Relaxed structures from a DFT study of C on O's site in a stack of amorphous SiO2 between Ru(0001) electrodes with 1.1 more O per nm²

They can include metastable forms and reference structures, such as a clean host or a free molecule. Learned potentials proposed many of the starting structures, and made any amorphous part.

A periodic cell (CO73Ru75Si36, net moment 0.5 μB), relaxed in HSE06:
185
Lattice="9.7515 0 0 0.3751 9.7442 0 0.5397 -0.2174 29.5115" pbc="T T T"
Ru 2.303 1.153 0.042
Ru 4.946 1.828 0.019
Ru 0.416 3.153 0.049
Ru 8.363 5.004 0.048
Ru 9.486 0.463 0.085
Ru 7.596 2.493 0.079
Ru 3.106 3.806 0.07
Ru 5.729 4.418 0.078
Ru 1.286 5.712 0.087
Ru 3.772 6.308 0.063
Ru 6.504 6.994 0.089
Ru 9.095 7.671 0.09
Ru 1.989 8.333 0.148
Ru 4.608 8.891 0.085
Ru 7.231 9.577 0.109
Ru 1.211 0.097 2.126
Ru 3.844 0.723 2.073
Ru 6.465 1.389 2.065
Ru 9.105 2.018 2.102
Ru 1.967 2.683 2.059
Ru 4.597 3.323 2.07
Ru 7.209 3.981 2.094
Ru 9.842 4.621 2.096
Ru 2.722 5.268 2.122
Ru 5.351 5.921 2.087
Ru 7.969 6.569 2.1
Ru 0.807 7.201 2.143
Ru 3.496 7.863 2.136
Ru 6.108 8.519 2.116
Ru 8.735 9.169 2.11
Ru 9.473 0.529 4.22
Ru 2.371 1.18 4.211
Ru 4.985 1.815 4.203
Ru 7.603 2.458 4.227
Ru 0.481 3.111 4.227
Ru 3.104 3.757 4.219
Ru 5.725 4.413 4.223
Ru 8.358 5.06 4.229
Ru 1.225 5.705 4.226
Ru 3.869 6.35 4.223
Ru 6.478 7.005 4.233
Ru 9.117 7.651 4.239
Ru 1.972 8.3 4.22
Ru 4.615 8.971 4.215
Ru 7.226 9.621 4.228
Ru 1.23 0.077 6.322
Ru 3.859 0.724 6.327
Ru 9.106 2.035 6.333
Ru 1.966 2.682 6.328
Ru 4.606 3.325 6.347
Ru 7.226 3.973 6.34
Ru 5.346 5.923 6.348
Ru 7.988 6.554 6.328
Ru 0.869 7.231 6.337
Ru 3.478 7.885 6.332
Ru 6.083 8.532 6.324
Ru 8.744 9.185 6.327
Ru 6.469 1.39 6.372
Ru 9.841 4.622 6.355
Ru 2.73 5.279 6.357
Ru 9.056 7.7 8.342
Ru 9.51 0.523 8.357
Ru 2.359 1.173 8.359
Ru 4.977 1.837 8.37
Ru 7.601 2.448 8.382
Ru 0.523 3.118 8.373
Ru 3.085 3.775 8.363
Ru 5.686 4.386 8.382
Ru 8.337 5.038 8.418
Ru 1.283 5.693 8.371
Ru 3.828 6.344 8.367
Ru 6.545 7.068 8.356
Ru 2.001 8.331 8.373
Ru 4.561 8.96 8.374
Ru 7.252 9.609 8.364
O 7.794 7.8 10.011
O 8.146 5.189 10.38
Si 8.085 6.612 11.119
O 9.52 6.906 11.854
O 6.846 6.676 12.167
O 5.536 8.917 12.668
O 2.709 0.532 12.913
O 4.297 6.525 12.997
O 1.815 5.644 13.097
Si 5.707 7.332 13.082
Si 0.688 6.829 13.169
O 1.506 8.198 13.427
Si 4.225 0.202 13.498
Si 3.277 5.571 13.828
O 4.97 1.579 13.932
O 3.977 4.105 13.915
Si 2.411 9.321 14.099
O 9.402 6.7 14.408
O 6.203 7.232 14.605
O 0.443 2.63 14.735
O 8.008 4.333 14.715
O 3.925 8.99 14.681
Si 4.363 2.819 14.823
O 1.241 0.305 15.302
O 2.942 6.077 15.339
Si 8.701 5.694 15.42
O 3.009 2.246 15.454
Si 9.072 3.426 15.557
Si 1.496 1.851 15.708
O 5.345 3.201 16.057
O 9.792 4.773 16.204
Si 6.275 7.089 16.195
O 7.7 6.382 16.459
O 8.538 2.463 16.772
O 5.049 6.236 16.825
Si 3.43 6.448 16.822
O 6.324 8.533 16.875
O 3.114 7.995 17.193
O 1.228 2.278 17.255
Si 5.628 2.889 17.637
C 6.378 1.275 17.89
O 2.674 5.609 18
Si 9.583 2.544 18.056
Si 6.233 9.355 18.253
O 4.216 2.909 18.437
O 6.601 3.949 18.359
Si 3.406 8.582 18.675
O 4.691 9.53 18.707
O 9.226 3.968 18.75
O 2.154 9.462 19.112
O 9.634 1.475 19.272
Si 7.776 4.43 19.338
O 7.52 6.009 19.419
O 6.986 8.602 19.447
Si 2.799 5.941 19.605
O 3.704 7.299 19.647
Si 3.663 3.052 19.941
Si 1.245 0.943 20.003
O 2.316 2.163 20.111
O 3.388 4.611 20.274
Si 7.575 7.37 20.263
O 1.518 6.33 20.49
O 9.121 7.68 20.513
O 7.764 3.807 20.84
O 4.81 2.652 21.026
O 0.919 0.324 21.442
Si 10.094 6.821 21.464
O 6.82 7.157 21.683
O 9.415 5.484 22.075
Si 8.528 4.141 22.221
O 3.653 1.011 22.565
Si 4.712 2.23 22.573
O 9.448 2.906 22.745
O 10.371 7.839 22.689
Si 1.349 9.282 22.845
Si 6.732 7.831 23.145
O 6.049 1.595 23.215
O 7.793 9.083 23.193
O 7.392 4.363 23.337
O 5.268 8.474 23.331
O 2.757 8.718 23.379
O 4.213 3.464 23.502
Si 4.1 9.525 23.607
O 0.577 0.684 23.932
Si 6.984 0.618 24.101
Si 9.557 2.091 24.152
O 6.967 6.731 24.31
O 8.11 1.6 24.671
Si 7.117 5.163 24.704
Si 4.266 4.083 24.997
O 3.828 0.5 25.052
O 3.34 5.378 25.175
O 6.309 -0.137 25.35
O 10.159 3.077 25.294
O 5.776 4.532 25.355
O 8.305 4.936 25.763
O 3.689 2.956 26.043
Si 9.696 4.297 26.299
O 1.008 5.524 26.263
Si 3.856 1.403 26.376
Si 2.541 6.014 26.44
O 2.768 7.638 26.383
Si 6.377 9.532 26.921
O 5.3 1.281 27.193
O 2.762 0.585 27.294
O 5.087 8.548 27.326
Si 3.367 8.628 27.552
O 7.726 9.164 27.646
O 9.523 3.718 27.81
O 3.097 5.436 27.866

A periodic cell (O74Ru75Si36, net moment 0.1 μB), relaxed in HSE06:
185
Lattice="9.7515 0 0 0.3751 9.7442 0 0.5397 -0.2174 29.5115" pbc="T T T"
Ru 2.261 1.169 0.03
Ru 4.909 1.842 0.007
Ru 0.379 3.173 0.029
Ru 8.324 5.026 0.038
Ru 9.445 0.483 0.068
Ru 7.547 2.516 0.069
Ru 3.07 3.83 0.056
Ru 5.699 4.431 0.071
Ru 1.247 5.736 0.075
Ru 3.735 6.331 0.053
Ru 6.461 7.006 0.075
Ru 9.066 7.688 0.077
Ru 1.949 8.352 0.133
Ru 4.573 8.908 0.069
Ru 7.193 9.589 0.096
Ru 1.931 2.696 2.043
Ru 1.177 0.115 2.115
Ru 3.805 0.746 2.062
Ru 6.426 1.406 2.05
Ru 9.07 2.036 2.086
Ru 4.561 3.339 2.06
Ru 7.181 3.999 2.082
Ru 9.811 4.636 2.086
Ru 2.687 5.282 2.11
Ru 5.314 5.94 2.078
Ru 7.933 6.589 2.082
Ru 0.771 7.221 2.133
Ru 3.461 7.88 2.12
Ru 6.075 8.532 2.111
Ru 8.703 9.191 2.095
Ru 9.435 0.551 4.207
Ru 2.336 1.198 4.202
Ru 4.951 1.829 4.19
Ru 7.569 2.473 4.212
Ru 0.45 3.131 4.214
Ru 3.072 3.767 4.211
Ru 5.69 4.428 4.209
Ru 8.328 5.08 4.21
Ru 1.188 5.719 4.215
Ru 3.84 6.375 4.209
Ru 6.446 7.015 4.22
Ru 9.08 7.673 4.228
Ru 1.943 8.317 4.204
Ru 4.575 8.99 4.203
Ru 7.194 9.637 4.215
Ru 1.196 0.093 6.302
Ru 3.827 0.75 6.321
Ru 9.078 2.05 6.326
Ru 1.94 2.69 6.321
Ru 4.581 3.34 6.34
Ru 7.196 3.99 6.321
Ru 9.817 4.639 6.341
Ru 2.696 5.29 6.339
Ru 5.313 5.941 6.337
Ru 7.951 6.571 6.314
Ru 0.842 7.246 6.314
Ru 3.444 7.885 6.317
Ru 6.058 8.542 6.325
Ru 8.715 9.201 6.31
Ru 6.44 1.401 6.359
Ru 9.459 0.566 8.345
Ru 6.512 7.083 8.349
Ru 9.024 7.699 8.329
Ru 4.527 8.979 8.35
Ru 2.322 1.181 8.352
Ru 4.947 1.846 8.359
Ru 7.549 2.455 8.362
Ru 0.493 3.134 8.364
Ru 3.052 3.78 8.36
Ru 5.685 4.411 8.369
Ru 8.295 5.057 8.386
Ru 1.254 5.737 8.361
Ru 3.787 6.379 8.355
Ru 1.989 8.342 8.357
Ru 7.224 9.62 8.351
O 7.799 7.793 10.008
O 8.062 5.169 10.35
Si 8.069 6.587 11.102
O 9.521 6.816 11.829
O 6.846 6.693 12.165
O 5.475 8.924 12.603
O 2.659 0.55 12.842
O 4.311 6.506 12.997
O 1.833 5.629 13.124
Si 0.69 6.804 13.147
Si 5.695 7.355 13.056
O 1.477 8.201 13.345
Si 4.167 0.207 13.439
O 4.917 1.571 13.896
Si 3.296 5.575 13.857
O 4.019 4.124 14.013
Si 2.347 9.347 14.026
O 9.413 6.723 14.395
O 6.198 7.338 14.579
O 3.853 9.009 14.624
O 10.116 2.702 14.723
O 7.937 4.426 14.75
Si 4.342 2.773 14.854
O 1.153 0.344 15.205
O 2.959 6.137 15.346
O 2.94 2.248 15.422
Si 8.674 5.775 15.436
Si 9 3.493 15.566
Si 1.416 1.878 15.66
O 5.345 2.984 16.113
O 9.735 4.826 16.229
Si 6.278 7.249 16.171
O 7.71 6.554 16.449
O 8.464 2.504 16.755
O 5.075 6.376 16.824
Si 3.449 6.529 16.82
O 6.291 8.728 16.793
O 1.154 2.276 17.218
O 3.097 8.065 17.204
Si 5.605 2.705 17.698
O 6.289 1.261 17.982
Si 9.516 2.559 18.032
O 2.704 5.658 17.981
Si 6.198 9.487 18.208
O 4.175 2.792 18.448
O 6.56 3.8 18.382
O 9.168 3.984 18.739
Si 3.392 8.631 18.694
O 4.679 9.575 18.73
O 2.141 9.507 19.136
O 9.579 1.489 19.248
Si 7.705 4.416 19.321
O 7.033 8.663 19.306
O 7.38 5.994 19.353
Si 2.806 5.967 19.591
O 3.688 7.341 19.656
Si 3.622 3.048 19.936
Si 1.187 0.986 20.001
O 2.239 2.222 20.125
Si 7.525 7.39 20.147
O 3.412 4.626 20.223
O 9.089 7.608 20.398
O 1.518 6.319 20.485
O 7.717 3.825 20.832
O 4.763 2.646 21.024
O 0.84 0.369 21.435
Si 10.054 6.813 21.411
O 6.764 7.245 21.575
O 9.383 5.488 22.054
Si 8.494 4.147 22.206
O 3.572 1.037 22.563
Si 4.644 2.244 22.572
O 10.292 7.866 22.617
O 9.407 2.908 22.729
Si 1.279 9.298 22.819
Si 6.676 7.865 23.063
O 7.734 9.116 23.145
O 5.97 1.609 23.231
O 7.356 4.361 23.321
O 5.208 8.494 23.273
O 2.688 8.724 23.345
O 4.152 3.497 23.477
Si 4.033 9.531 23.58
O 0.515 0.686 23.928
Si 6.926 0.626 24.086
Si 9.5 2.099 24.142
O 6.918 6.746 24.211
O 8.05 1.611 24.654
Si 7.069 5.194 24.663
O 3.774 0.486 25.035
Si 4.217 4.107 24.974
O 3.28 5.391 25.163
O 6.265 -0.155 25.327
O 10.089 3.097 25.281
O 5.725 4.574 25.321
O 8.253 4.986 25.733
O 3.652 2.962 26.009
Si 3.815 1.409 26.347
Si 9.631 4.324 26.283
O 0.957 5.54 26.262
Si 2.492 6.026 26.433
O 2.727 7.649 26.376
Si 5.964 -0.199 26.901
O 5.261 1.295 27.157
O 2.727 0.6 27.28
O 5.051 8.562 27.315
Si 3.332 8.643 27.541
O 7.695 9.213 27.629
O 9.45 3.742 27.793
O 3.059 5.442 27.854
